Relaxed surfaces of Pt (Fm-3m)

Miller indices refer to the conventional cell with roughly a = 3.9 Å. A slab's termination, or an adsorbate's site, needn't be the most stable one. Unless it was free, the lattice is the bulk crystal's, which may come from another functional.

A (100) slab (Pt5), relaxed in r2SCAN:
5
Lattice="2.786 0 0 0 2.786 0 0 0 22.1001" pbc="T T F"
Pt 0 0 7.177
Pt 1.393 1.393 9.094
Pt 0 0 11.05
Pt 1.393 1.393 13.006
Pt 0 0 14.923

A (100) slab with H added as an adsorbate (HPt25), relaxed in r2SCAN with the first 15 atoms held:
26
Lattice="2.786 5.5721 0 -5.5721 2.786 0 0 0 22.1001" pbc="T T F"
Pt 0 0 5.927
Pt -2.786 2.786 5.927
Pt 0 2.786 5.927
Pt -2.786 5.572 5.927
Pt 0 5.572 5.927
Pt -1.393 1.393 7.844
Pt -4.179 4.179 7.844
Pt -1.393 4.179 7.844
Pt 1.393 4.179 7.844
Pt -1.393 6.965 7.844
Pt 0 0 9.8
Pt -2.786 2.786 9.8
Pt 0 2.786 9.8
Pt -2.786 5.572 9.8
Pt 0 5.572 9.8
Pt -1.394 1.397 11.758
Pt -4.171 4.173 11.752
Pt -1.393 4.178 11.765
Pt 1.386 4.185 11.752
Pt -1.391 6.96 11.757
Pt -5.571 2.785 13.666
Pt -2.782 2.805 13.736
Pt 0.012 2.793 13.672
Pt -2.796 5.564 13.672
Pt -0.002 5.552 13.736
H -2.785 1.392 14.746

A (100) slab with H added as an adsorbate (HPt25), relaxed in r2SCAN with the first 15 atoms held:
26
Lattice="2.786 5.5721 0 -5.5721 2.786 0 0 0 22.1001" pbc="T T F"
Pt 0 0 5.927
Pt -2.786 2.786 5.927
Pt 0 2.786 5.927
Pt -2.786 5.572 5.927
Pt 0 5.572 5.927
Pt -1.393 1.393 7.844
Pt -4.179 4.179 7.844
Pt -1.393 4.179 7.844
Pt 1.393 4.179 7.844
Pt -1.393 6.965 7.844
Pt 0 0 9.8
Pt -2.786 2.786 9.8
Pt 0 2.786 9.8
Pt -2.786 5.572 9.8
Pt 0 5.572 9.8
Pt -1.393 4.178 11.745
Pt -1.386 1.379 11.764
Pt -4.192 4.173 11.763
Pt 1.407 4.184 11.764
Pt -1.398 6.978 11.763
Pt -2.794 2.792 13.667
Pt -0.005 2.777 13.668
Pt -2.779 5.58 13.667
Pt 0.009 5.566 13.667
Pt -5.571 2.786 13.83
H -5.56 2.78 15.373
